Relaxed structures from a DFT study of interstitial H in amorphous InGaZnO4 of low density (5.53 g/cm³)

They can include metastable forms and reference structures, such as a clean host or a free molecule. Learned potentials proposed many of the starting structures, and made any amorphous part.

A periodic cell (Ga24HIn24O96Zn24, charge +1), relaxed in r2SCAN:
169
Lattice="12.9385 0 0 0 12.9385 0 0 0 12.9385" pbc="T T T"
O 9.203 11.625 0.019
O 10.419 4.23 0.05
O 4.82 5.019 0.054
O 1.036 8.086 0.267
Ga 7.433 11.157 0.386
O 4.003 9.865 0.517
Ga 3.094 0.542 0.6
O 9.695 7.205 0.57
O 5.617 2.106 0.805
O 7.463 5.016 0.816
O 2.193 5.237 0.823
O 1.28 0.031 0.858
Ga 9.424 0.373 0.919
Zn 0.627 1.799 0.961
O 2.744 2.352 1.204
O 12.811 3.462 1.32
O 11.29 0.107 1.361
O 5.614 7.537 1.403
In 12.784 11.446 1.373
Zn 6.17 3.761 1.596
Zn 10.76 8.292 1.561
In 4.042 6.153 1.66
O 1.66 10.225 1.666
O 4.266 12.618 1.657
O 7.749 12.845 1.784
In 10.835 3.546 1.984
O 7 10.296 1.986
Ga 0.856 4.824 2.091
In 8.559 6.25 2.094
O 11.875 9.588 2.165
In 1.023 8.234 2.363
In 3.603 10.785 2.397
In 5.891 0.803 2.494
O 9.729 1.857 2.519
O 12.871 6.378 2.494
Ga 6.289 8.765 2.658
O 4.611 4.411 2.814
Ga 3.243 3.088 2.88
O 2.862 7.31 2.888
O 9.235 4.524 3.013
Zn 11.017 0.287 3.292
O 6.878 2.685 3.257
O 10.247 7.223 3.295
O 7.452 7.498 3.434
Zn 7.786 11.588 3.369
O 1.732 3.947 3.498
O 4.274 1.806 3.7
Ga 8.653 2.889 3.693
O 11.825 4.23 3.749
O 4.84 9.424 3.693
O 12.564 11.723 3.676
Ga 11.593 6.062 3.85
Ga 12.088 9.978 4.013
O 6.217 12.531 4.246
O 0.568 8.848 4.287
O 3.407 11.707 4.274
Zn 3.847 7.775 4.413
Zn 9.171 8.469 4.351
O 9.605 12.424 4.387
O 1.551 1.189 4.592
O 8.088 10.043 4.598
Ga 3.275 0.546 4.656
In 0.242 2.895 4.692
In 5.616 3.558 4.714
O 11.78 1.304 4.862
Zn 5.008 10.859 5.096
Zn 6.914 6.662 5.167
O 10.749 9.688 5.236
O 7.142 4.809 5.423
O 9.045 2.574 5.455
In 0.235 12.68 5.505
O 12.03 6.503 5.575
Ga 9.267 11.046 5.589
O 3.824 3.804 5.686
O 5.17 7.172 5.671
Zn 0.696 7.645 5.771
In 10.076 0.879 6.114
O 2.545 7 6.103
O 8.671 7.343 6.074
In 6.323 0.309 6.213
Zn 2.658 5.125 6.257
H 9.222 6.559 6.263
O 3.97 0.792 6.38
O 6.203 2.38 6.493
O 12.887 3.874 6.525
O 1.585 11.503 6.617
O 8.34 12.654 6.673
O 11.449 11.947 6.772
In 8.077 3.71 6.934
Ga 11.78 5.316 6.949
O 5.607 11.356 6.854
Ga 4.124 7.481 7.136
O 0.271 8.761 7.272
O 3.946 9.293 7.275
O 9.175 10.218 7.332
O 0.63 0.941 7.419
In 11.463 9.879 7.36
In 4.206 2.741 7.451
O 10.063 4.941 7.52
Ga 8.816 8.418 7.61
In 2.546 0.049 7.758
Zn 12.533 2.537 7.848
In 1.96 9.915 7.841
O 10.882 1.49 8.002
O 2.569 4.309 8.026
O 10.529 8.101 8.223
Zn 8.233 11.636 8.296
O 12.767 5.942 8.391
Ga 4.94 10.502 8.436
O 8.121 2.408 8.62
O 7.375 8.115 8.634
In 12.246 12.713 8.674
O 7.712 5.01 8.812
O 4.496 6.687 8.795
O 3.323 11.39 8.947
O 3.295 1.552 8.985
O 5.232 3.748 9.023
Ga 1.12 4.837 9.036
Zn 0.259 7.703 9.004
O 12.548 10.662 9.126
Ga 9.537 5.067 9.329
Zn 6.476 6.46 9.257
O 2.054 8.401 9.253
O 6.553 11.181 9.331
O 0.239 3.3 9.607
Ga 6.864 3.25 9.672
Zn 3.752 4.776 9.698
In 9.655 1.524 9.756
O 8.603 12.613 9.944
Ga 3.638 7.95 10.009
O 4.988 9.242 9.98
Ga 10.449 8.192 10.1
O 0.987 12.936 10.085
O 10.134 3.56 10.341
O 2.136 5.755 10.283
In 7.272 9.317 10.316
O 9.413 9.679 10.42
O 11.079 0.11 10.45
O 6.283 1.459 10.479
In 1.688 1.933 10.456
O 9.88 6.465 10.496
Ga 6.848 12.607 10.514
O 12.224 8.367 10.623
Zn 4.433 1.745 10.661
Zn 2.603 11.876 10.731
Ga 12.897 10.087 10.886
O 3.212 3.265 11.063
O 6.321 6.937 11.217
Zn 9.995 11.464 11.223
O 7.185 3.962 11.347
O 1.732 10.309 11.4
In 11.948 3.631 11.514
Zn 12.588 0.048 11.704
O 3.25 0.509 11.701
O 12.513 5.579 11.819
O 3.369 7.743 11.846
O 0.118 1.938 11.971
In 1.448 6.418 12.099
Ga 6.456 5.431 12.236
O 12.124 11.14 12.205
Zn 8.795 3.531 12.312
Zn 10.72 6.145 12.309
O 7.016 9.61 12.29
O 6.458 12.363 12.257
O 8.844 1.586 12.494
In 5.289 8.51 12.493
Zn 6.89 1.347 12.594
Zn 3.393 3.722 12.878
Ga 2.334 9.384 12.859

A periodic cell (Ga24HIn24O96Zn24, charge +1), relaxed in HSE06:
169
Lattice="12.9385 0 0 0 12.9385 0 0 0 12.9385" pbc="T T T"
O 10.422 4.212 0.046
O 9.186 11.61 0.008
O 4.811 5.01 0.07
O 1.073 8.066 0.275
Ga 7.427 11.129 0.372
O 4.003 9.845 0.526
Ga 3.086 0.528 0.594
O 9.71 7.186 0.593
O 5.633 2.094 0.836
O 7.441 5.031 0.843
O 2.188 5.231 0.83
O 1.272 0.031 0.859
Ga 9.412 0.343 0.924
Zn 0.651 1.818 0.941
O 2.748 2.341 1.201
O 12.803 3.458 1.338
O 11.262 0.07 1.376
O 5.593 7.525 1.419
In 12.783 11.446 1.371
Zn 6.178 3.751 1.623
Zn 10.77 8.285 1.582
O 4.262 12.611 1.65
In 4.041 6.127 1.68
O 1.662 10.219 1.659
O 7.743 12.832 1.792
In 10.83 3.546 1.984
O 7.02 10.264 1.971
Ga 0.85 4.816 2.099
In 8.567 6.245 2.098
O 11.882 9.598 2.164
In 1.051 8.228 2.362
In 3.595 10.786 2.386
In 5.883 0.794 2.504
O 9.742 1.868 2.541
O 12.892 6.381 2.505
Ga 6.288 8.753 2.657
O 4.606 4.396 2.827
Ga 3.243 3.076 2.877
O 2.873 7.294 2.891
O 9.233 4.521 3.006
Zn 11.019 0.287 3.3
O 6.88 2.677 3.287
O 10.258 7.216 3.304
O 7.458 7.488 3.429
Zn 7.777 11.57 3.362
O 1.727 3.923 3.493
O 4.261 1.796 3.703
Ga 8.659 2.892 3.702
O 11.832 4.238 3.736
O 4.841 9.432 3.678
O 12.576 11.725 3.686
Ga 11.611 6.067 3.853
Ga 12.11 9.98 4.006
O 6.216 12.531 4.243
O 0.58 8.84 4.273
O 3.403 11.714 4.255
Zn 3.85 7.79 4.414
Zn 9.181 8.458 4.362
O 9.616 12.434 4.407
O 1.538 1.193 4.617
O 8.12 10.047 4.588
Ga 3.257 0.546 4.662
In 0.229 2.897 4.69
In 5.617 3.542 4.73
O 11.781 1.309 4.872
Zn 4.996 10.873 5.087
Zn 6.918 6.654 5.17
O 10.775 9.694 5.235
O 7.124 4.8 5.449
O 9.044 2.588 5.467
In 0.223 12.685 5.511
O 12.048 6.492 5.576
Ga 9.3 11.042 5.578
O 3.849 3.81 5.714
O 5.178 7.185 5.669
Zn 0.699 7.652 5.774
In 10.069 0.888 6.103
O 2.558 7.003 6.107
O 8.67 7.35 6.089
In 6.335 0.306 6.199
Zn 2.674 5.126 6.276
H 9.217 6.571 6.286
O 3.953 0.794 6.381
O 6.197 2.359 6.497
O 12.868 3.868 6.517
O 1.576 11.513 6.616
O 8.338 12.68 6.671
O 5.606 11.375 6.844
O 11.453 11.946 6.775
In 8.068 3.708 6.942
Ga 11.784 5.319 6.955
Ga 4.134 7.495 7.13
O 3.955 9.308 7.237
O 0.279 8.789 7.265
O 9.176 10.231 7.318
O 0.622 0.927 7.435
In 11.472 9.89 7.361
In 4.213 2.729 7.455
O 10.068 4.955 7.53
Ga 8.82 8.439 7.612
In 2.536 0.053 7.747
Zn 12.538 2.534 7.844
In 1.987 9.913 7.799
O 10.881 1.486 7.982
O 2.561 4.312 8.037
O 10.531 8.132 8.223
Zn 8.23 11.652 8.279
O 12.787 5.957 8.379
Ga 4.939 10.522 8.414
O 8.117 2.429 8.629
O 7.401 8.122 8.656
In 12.239 12.711 8.673
O 7.709 5.012 8.818
O 4.499 6.701 8.785
O 3.314 11.397 8.923
O 3.277 1.552 8.975
O 5.224 3.726 9.033
Ga 1.118 4.846 9.047
Zn 0.269 7.726 8.999
O 12.496 10.676 9.142
O 2.075 8.416 9.217
Ga 9.531 5.067 9.33
Zn 6.484 6.479 9.274
O 6.554 11.207 9.322
O 0.239 3.307 9.603
In 9.664 1.53 9.714
Ga 6.859 3.255 9.688
Zn 3.743 4.773 9.691
O 5.002 9.256 9.919
O 8.604 12.638 9.928
Ga 3.651 7.974 9.99
O 0.976 0.008 10.088
Ga 10.443 8.205 10.095
O 10.139 3.552 10.334
O 2.129 5.758 10.297
In 7.253 9.351 10.302
O 11.072 0.128 10.436
In 1.677 1.936 10.444
O 9.394 9.681 10.418
O 6.275 1.464 10.493
O 9.894 6.469 10.485
Ga 6.858 12.626 10.505
Zn 4.416 1.735 10.645
O 12.217 8.381 10.615
Zn 2.588 11.874 10.713
Ga 12.886 10.099 10.886
O 3.192 3.255 11.061
O 6.293 6.915 11.236
Zn 9.981 11.476 11.209
O 7.196 3.97 11.355
O 1.722 10.306 11.398
In 11.945 3.635 11.505
Zn 12.577 0.061 11.694
O 3.247 0.497 11.699
O 12.517 5.566 11.831
O 3.381 7.771 11.818
O 0.116 1.956 11.962
In 1.447 6.402 12.109
O 12.13 11.153 12.209
O 6.469 12.341 12.24
Zn 8.807 3.497 12.301
Ga 6.449 5.417 12.257
Zn 10.708 6.13 12.301
O 6.985 9.593 12.271
O 8.829 1.571 12.533
In 5.287 8.479 12.514
Zn 6.882 1.313 12.615
Ga 2.343 9.378 12.844
Zn 3.382 3.721 12.873

A periodic cell (Ga24HIn24O96Zn24, charge -1), relaxed in r2SCAN:
169
Lattice="12.9385 0 0 0 12.9385 0 0 0 12.9385" pbc="T T T"
O 10.432 4.244 0.075
O 9.199 11.662 0.062
O 4.869 4.973 0.219
O 1.054 8.079 0.279
Ga 7.417 11.22 0.432
O 3.997 9.904 0.502
Ga 3.111 0.557 0.587
O 9.701 7.235 0.565
O 7.475 5.024 0.693
O 1.289 0.035 0.849
O 5.601 2.124 0.808
O 2.198 5.245 0.837
Ga 9.413 0.414 0.952
Zn 0.642 1.808 0.98
O 2.739 2.357 1.223
O 11.297 0.122 1.391
O 12.808 3.456 1.366
O 5.557 7.586 1.44
In 12.792 11.458 1.4
Zn 6.148 3.817 1.558
Zn 10.752 8.289 1.61
In 4.033 6.167 1.716
O 1.666 10.226 1.68
O 4.261 12.634 1.67
O 7.752 12.858 1.835
In 10.828 3.558 2.006
In 8.513 6.26 2.041
O 6.897 10.344 2.001
Ga 0.856 4.838 2.093
O 11.889 9.59 2.184
In 1 8.243 2.374
In 3.623 10.789 2.4
In 5.888 0.833 2.495
O 9.723 1.864 2.541
O 12.862 6.375 2.52
Ga 6.29 8.779 2.697
Ga 3.231 3.099 2.912
O 4.588 4.423 2.875
O 2.828 7.318 2.911
O 9.189 4.53 2.968
O 6.86 2.716 3.237
Zn 11.007 0.297 3.321
O 10.248 7.222 3.283
O 7.444 7.49 3.393
Zn 7.753 11.6 3.392
O 1.706 3.951 3.507
O 4.255 1.798 3.703
Ga 8.628 2.91 3.697
O 4.826 9.437 3.73
O 12.57 11.732 3.692
O 11.771 4.232 3.792
Ga 11.564 6.068 3.88
Ga 12.091 9.987 4.036
O 0.573 8.857 4.307
O 3.384 11.703 4.279
O 6.191 12.554 4.261
Zn 3.845 7.781 4.414
Zn 9.146 8.408 4.431
O 9.621 12.442 4.442
O 8.107 10.073 4.549
O 1.531 1.193 4.606
Ga 3.255 0.544 4.656
In 0.225 2.913 4.716
In 5.609 3.582 4.725
O 11.768 1.318 4.891
Zn 4.968 10.87 5.147
Zn 7.011 6.704 5.283
O 10.765 9.7 5.255
O 7.127 4.805 5.436
O 9.041 2.579 5.452
In 0.21 12.692 5.536
O 12.064 6.481 5.594
O 5.175 7.12 5.626
Ga 9.267 11.023 5.605
O 3.772 3.786 5.654
Zn 0.694 7.644 5.79
O 8.629 7.405 6.008
In 10.056 0.881 6.146
O 2.557 7.033 6.109
In 6.346 0.316 6.228
Zn 2.716 5.165 6.295
O 3.929 0.769 6.386
O 6.185 2.369 6.453
O 12.876 3.867 6.554
O 1.569 11.489 6.621
O 8.339 12.638 6.717
O 11.452 11.945 6.8
In 8.133 3.775 6.932
O 5.608 11.382 6.888
Ga 11.761 5.322 6.982
Ga 4.176 7.518 7.097
O 3.977 9.332 7.222
O 0.272 8.775 7.287
O 9.18 10.182 7.345
O 0.607 0.932 7.446
In 4.159 2.705 7.409
In 11.437 9.867 7.388
Ga 8.822 8.307 7.525
O 10.119 4.792 7.62
In 2.518 0.024 7.77
In 1.99 9.893 7.819
Zn 12.507 2.542 7.88
O 10.874 1.47 8.038
O 2.642 4.333 8.054
O 10.543 8.082 8.24
Zn 8.242 11.578 8.326
O 12.816 5.938 8.388
Ga 4.962 10.491 8.471
O 8.147 2.4 8.584
O 4.522 6.741 8.733
O 7.441 8.069 8.68
In 12.219 12.708 8.709
O 7.694 4.995 8.857
O 3.217 1.538 8.981
O 5.202 3.51 8.998
Ga 1.178 4.833 9.042
Zn 0.273 7.7 9.012
O 3.321 11.374 8.957
O 12.483 10.66 9.168
Zn 6.456 6.476 9.344
O 2.067 8.411 9.255
Ga 9.527 5.032 9.377
O 6.576 11.131 9.369
Ga 6.875 3.219 9.639
O 0.258 3.312 9.621
In 9.63 1.519 9.792
Zn 3.887 4.775 9.807
Ga 3.645 7.917 10.005
O 4.981 9.225 9.979
O 8.607 12.586 9.975
Ga 10.463 8.171 10.099
O 0.962 12.917 10.122
O 2.162 5.775 10.287
O 10.14 3.531 10.374
In 7.334 9.217 10.379
O 11.067 0.121 10.5
O 6.292 1.401 10.461
In 1.675 1.917 10.484
O 9.917 6.439 10.516
O 9.456 9.656 10.498
Zn 4.442 1.781 10.563
O 12.243 8.347 10.641
Ga 6.847 12.552 10.552
H 5.173 5.337 10.703
Zn 2.601 11.871 10.742
Ga 12.88 10.079 10.909
O 3.188 3.242 11.097
O 7.18 3.871 11.343
O 6.557 7.125 11.329
Zn 9.99 11.456 11.266
O 1.719 10.306 11.412
In 11.936 3.633 11.521
Zn 12.579 0.046 11.742
O 3.27 0.507 11.689
O 12.531 5.567 11.868
O 3.4 7.742 11.856
O 0.107 1.944 11.997
Ga 6.338 5.408 12.068
In 1.468 6.415 12.099
O 12.121 11.131 12.242
Zn 10.738 6.155 12.336
O 6.994 9.728 12.298
O 6.453 12.423 12.305
Zn 6.863 1.431 12.532
Zn 8.73 3.608 12.452
In 5.32 8.549 12.52
O 8.833 1.636 12.552
Zn 3.425 3.722 12.894
Ga 2.34 9.382 12.863

A periodic cell (Ga24HIn24O96Zn24, charge -1), relaxed in HSE06:
169
Lattice="12.9385 0 0 0 12.9385 0 0 0 12.9385" pbc="T T T"
O 10.433 4.223 0.071
O 9.184 11.659 0.051
O 4.863 4.977 0.213
O 1.089 8.056 0.285
Ga 7.414 11.199 0.419
O 3.997 9.882 0.518
Ga 3.105 0.545 0.581
O 9.713 7.21 0.591
O 7.466 5.019 0.717
O 5.611 2.113 0.835
O 2.195 5.235 0.843
O 1.284 0.034 0.855
Ga 9.401 0.394 0.965
Zn 0.663 1.823 0.961
O 2.744 2.348 1.22
O 11.272 0.087 1.406
O 12.803 3.45 1.385
In 12.791 11.456 1.395
O 5.541 7.57 1.456
Zn 6.144 3.807 1.577
Zn 10.756 8.28 1.633
In 4.033 6.144 1.726
O 1.664 10.219 1.672
O 4.258 12.626 1.661
O 7.742 12.846 1.844
In 10.827 3.554 2.006
O 6.934 10.306 1.986
Ga 0.853 4.827 2.103
In 8.523 6.25 2.051
O 11.896 9.594 2.182
In 1.026 8.236 2.371
In 3.607 10.792 2.391
In 5.88 0.823 2.505
O 12.884 6.376 2.529
O 9.735 1.87 2.558
Ga 6.292 8.765 2.695
Ga 3.233 3.089 2.907
O 4.587 4.409 2.877
O 2.841 7.304 2.909
O 9.191 4.52 2.962
Zn 11.012 0.289 3.329
O 6.862 2.704 3.263
O 10.259 7.213 3.298
O 7.448 7.477 3.385
Zn 7.745 11.579 3.385
O 1.706 3.928 3.505
O 4.241 1.787 3.704
Ga 8.634 2.905 3.702
O 4.828 9.448 3.709
O 12.582 11.73 3.701
O 11.782 4.237 3.778
Ga 11.585 6.07 3.883
Ga 12.112 9.984 4.029
O 0.583 8.846 4.292
O 3.377 11.712 4.261
O 6.189 12.548 4.257
Zn 3.848 7.798 4.411
Zn 9.15 8.395 4.444
O 8.139 10.075 4.543
O 9.633 12.446 4.461
O 1.513 1.193 4.623
Ga 3.234 0.546 4.661
In 0.213 2.911 4.715
In 5.619 3.563 4.742
O 11.768 1.319 4.898
Zn 4.958 10.887 5.13
Zn 7.01 6.694 5.287
O 10.792 9.703 5.255
O 9.04 2.589 5.46
O 7.112 4.795 5.467
In 0.197 12.693 5.542
O 12.081 6.468 5.596
O 5.183 7.154 5.627
Ga 9.303 11.014 5.595
O 3.804 3.798 5.678
Zn 0.698 7.651 5.792
O 8.614 7.419 6.023
In 10.049 0.888 6.135
O 2.568 7.036 6.107
In 6.363 0.311 6.213
Zn 2.737 5.17 6.32
O 3.898 0.776 6.387
O 6.172 2.34 6.451
O 12.86 3.857 6.546
O 1.556 11.497 6.624
O 8.338 12.663 6.716
O 11.455 11.938 6.805
In 8.151 3.786 6.94
O 5.601 11.402 6.876
Ga 11.769 5.32 6.987
Ga 4.178 7.543 7.091
O 3.967 9.355 7.197
O 0.276 8.793 7.284
O 9.183 10.193 7.334
In 4.166 2.693 7.41
In 11.443 9.873 7.389
O 0.596 0.917 7.457
Ga 8.82 8.324 7.531
O 10.121 4.807 7.624
In 2.505 0.03 7.762
In 1.997 9.899 7.799
Zn 12.515 2.536 7.88
O 10.873 1.465 8.015
O 2.643 4.337 8.069
O 10.539 8.111 8.243
Zn 8.241 11.593 8.312
O 12.834 5.944 8.379
Ga 4.953 10.519 8.45
O 8.145 2.426 8.587
O 4.517 6.766 8.721
O 7.462 8.067 8.704
In 12.213 12.704 8.705
O 7.696 4.998 8.856
O 3.308 11.386 8.94
O 3.197 1.538 8.972
O 5.196 3.471 9.011
Zn 0.277 7.713 9.012
Ga 1.18 4.837 9.054
O 2.075 8.431 9.238
O 12.454 10.671 9.177
Ga 9.524 5.031 9.381
Zn 6.451 6.481 9.362
O 6.573 11.161 9.357
Ga 6.877 3.236 9.65
O 0.265 3.313 9.618
In 9.639 1.528 9.746
Zn 3.881 4.77 9.809
O 4.994 9.245 9.922
Ga 3.655 7.948 9.988
O 8.608 12.613 9.96
Ga 10.448 8.186 10.098
O 0.95 12.928 10.125
O 2.15 5.779 10.302
O 10.16 3.522 10.35
In 7.304 9.245 10.363
O 11.059 0.135 10.479
O 6.295 1.412 10.486
Zn 4.435 1.786 10.536
In 1.671 1.918 10.48
O 9.926 6.444 10.506
O 9.43 9.661 10.496
Ga 6.856 12.572 10.542
O 12.229 8.363 10.635
H 5.201 5.339 10.667
Zn 2.585 11.876 10.73
Ga 12.872 10.09 10.909
O 3.172 3.237 11.096
O 7.202 3.901 11.341
Zn 9.973 11.468 11.253
O 6.535 7.122 11.353
O 1.711 10.307 11.416
In 11.929 3.632 11.511
Zn 12.564 0.058 11.728
O 3.265 0.506 11.687
O 3.414 7.774 11.831
O 12.531 5.551 11.878
O 0.103 1.958 11.989
Ga 6.344 5.408 12.086
In 1.462 6.394 12.11
O 12.125 11.143 12.242
Zn 10.72 6.136 12.327
O 6.963 9.72 12.28
O 6.461 12.403 12.29
Zn 8.713 3.591 12.493
In 5.321 8.526 12.547
Zn 6.853 1.397 12.553
O 8.812 1.635 12.607
Ga 2.353 9.369 12.845
Zn 3.424 3.718 12.89

A periodic cell (Ga24HIn24O96Zn24, charge +1), relaxed in r2SCAN:
169
Lattice="12.9385 0 0 0 12.9385 0 0 0 12.9385" pbc="T T T"
O 10.414 4.198 0.03
O 9.202 11.644 0.043
O 4.846 4.979 0.079
O 1.049 8.082 0.274
Ga 7.442 11.135 0.398
O 4.015 9.858 0.522
Ga 3.074 0.523 0.613
O 9.682 7.182 0.597
O 1.253 0.024 0.832
O 5.588 2.078 0.808
O 7.489 4.958 0.797
O 2.2 5.225 0.815
Ga 9.415 0.381 0.966
Zn 0.604 1.795 0.964
O 2.719 2.337 1.2
O 12.799 3.457 1.344
O 11.29 0.115 1.381
O 5.631 7.513 1.398
In 12.775 11.439 1.384
Zn 6.129 3.743 1.59
Zn 10.741 8.275 1.601
In 4.041 6.151 1.654
O 1.667 10.225 1.661
O 4.245 12.605 1.671
O 7.73 12.831 1.805
In 10.824 3.538 1.995
O 6.964 10.279 1.984
Ga 0.859 4.823 2.082
In 8.54 6.243 2.126
O 11.878 9.577 2.17
In 1.035 8.235 2.366
In 3.615 10.758 2.408
In 5.872 0.784 2.515
O 12.883 6.377 2.481
O 9.716 1.848 2.55
Ga 6.311 8.731 2.681
O 4.575 4.388 2.805
Ga 3.208 3.06 2.878
O 2.872 7.295 2.9
O 9.207 4.497 2.994
Zn 11.018 0.276 3.315
O 6.856 2.669 3.256
O 10.257 7.208 3.307
Zn 7.762 11.551 3.376
O 1.712 3.939 3.496
O 7.441 7.456 3.455
O 4.247 1.785 3.699
Ga 8.627 2.886 3.717
O 4.846 9.394 3.704
O 12.556 11.729 3.681
O 11.796 4.233 3.774
Ga 11.609 6.069 3.845
Ga 12.09 9.979 4.015
O 0.613 8.9 4.276
O 3.396 11.678 4.284
O 6.197 12.501 4.253
Zn 3.896 7.727 4.417
O 9.606 12.423 4.418
Zn 9.166 8.362 4.489
O 1.536 1.174 4.586
O 8.114 10.019 4.571
Ga 3.255 0.518 4.664
In 0.228 2.887 4.684
In 5.552 3.555 4.679
O 11.769 1.308 4.882
Zn 4.986 10.819 5.115
Zn 7.026 6.677 5.328
O 10.778 9.682 5.254
O 7.067 4.77 5.413
O 9.014 2.586 5.489
O 12.161 6.533 5.53
In 0.223 12.676 5.523
Ga 9.28 11.009 5.579
O 3.765 3.755 5.672
O 5.204 7.126 5.69
Zn 0.779 7.719 5.756
In 10.054 0.875 6.122
O 2.579 6.997 6.112
O 8.717 7.269 6.103
In 6.306 0.263 6.221
Zn 2.677 5.127 6.256
O 3.947 0.764 6.387
O 6.139 2.336 6.474
O 12.896 3.863 6.532
O 1.575 11.491 6.637
O 8.319 12.67 6.701
O 11.455 11.951 6.794
In 7.87 3.616 6.928
Ga 11.945 5.392 6.912
O 5.595 11.326 6.863
H 9.634 5.897 7.006
Ga 4.159 7.47 7.143
O 0.285 8.764 7.288
O 3.958 9.277 7.293
O 9.182 10.208 7.327
O 0.635 0.942 7.43
In 4.171 2.72 7.45
In 11.463 9.877 7.376
O 10.141 5.182 7.482
Ga 8.823 8.364 7.532
In 2.537 0.03 7.778
Zn 12.541 2.535 7.866
In 1.978 9.905 7.86
O 10.883 1.502 7.994
O 2.603 4.313 8.036
O 10.543 8.118 8.247
Zn 8.271 11.622 8.308
O 12.831 5.95 8.414
Ga 4.953 10.487 8.456
O 8.097 2.396 8.636
O 7.753 5.034 8.724
O 7.43 8.115 8.668
In 12.246 12.714 8.687
O 4.519 6.678 8.809
O 3.307 1.532 9.001
O 5.27 3.744 8.983
Zn 0.259 7.727 9.027
O 3.33 11.377 8.962
Ga 1.17 4.834 9.067
O 12.54 10.665 9.149
Zn 6.509 6.475 9.248
O 2.069 8.392 9.276
O 6.571 11.186 9.335
Ga 9.491 5.098 9.389
O 0.272 3.303 9.606
In 9.67 1.544 9.746
Ga 6.842 3.188 9.721
Zn 3.802 4.771 9.699
Ga 3.659 7.939 10.023
O 5.006 9.238 9.994
O 8.623 12.631 9.953
Ga 10.446 8.219 10.106
O 0.996 12.936 10.091
O 10.227 3.587 10.196
O 2.183 5.739 10.315
In 7.312 9.33 10.317
O 11.095 0.15 10.47
O 6.284 1.451 10.52
In 1.7 1.933 10.467
O 9.867 6.493 10.526
O 9.442 9.718 10.455
Ga 6.874 12.599 10.522
O 12.224 8.364 10.647
Zn 4.429 1.699 10.69
Zn 2.6 11.862 10.739
Ga 12.888 10.087 10.905
O 3.248 3.253 11.06
O 6.314 6.928 11.215
O 7.246 4.019 11.303
Zn 10.029 11.485 11.26
O 1.724 10.306 11.416
In 11.935 3.633 11.492
Zn 12.612 0.056 11.719
O 3.243 0.49 11.716
O 12.511 5.576 11.827
O 3.385 7.74 11.861
O 0.127 1.958 11.971
In 1.446 6.42 12.101
Ga 6.456 5.432 12.231
O 12.11 11.151 12.212
Zn 10.718 6.138 12.333
O 7.048 9.59 12.295
O 6.457 12.327 12.255
Zn 8.675 3.553 12.543
In 5.31 8.514 12.498
Zn 6.881 1.284 12.648
O 8.814 1.612 12.564
Zn 3.385 3.711 12.879
Ga 2.347 9.379 12.863
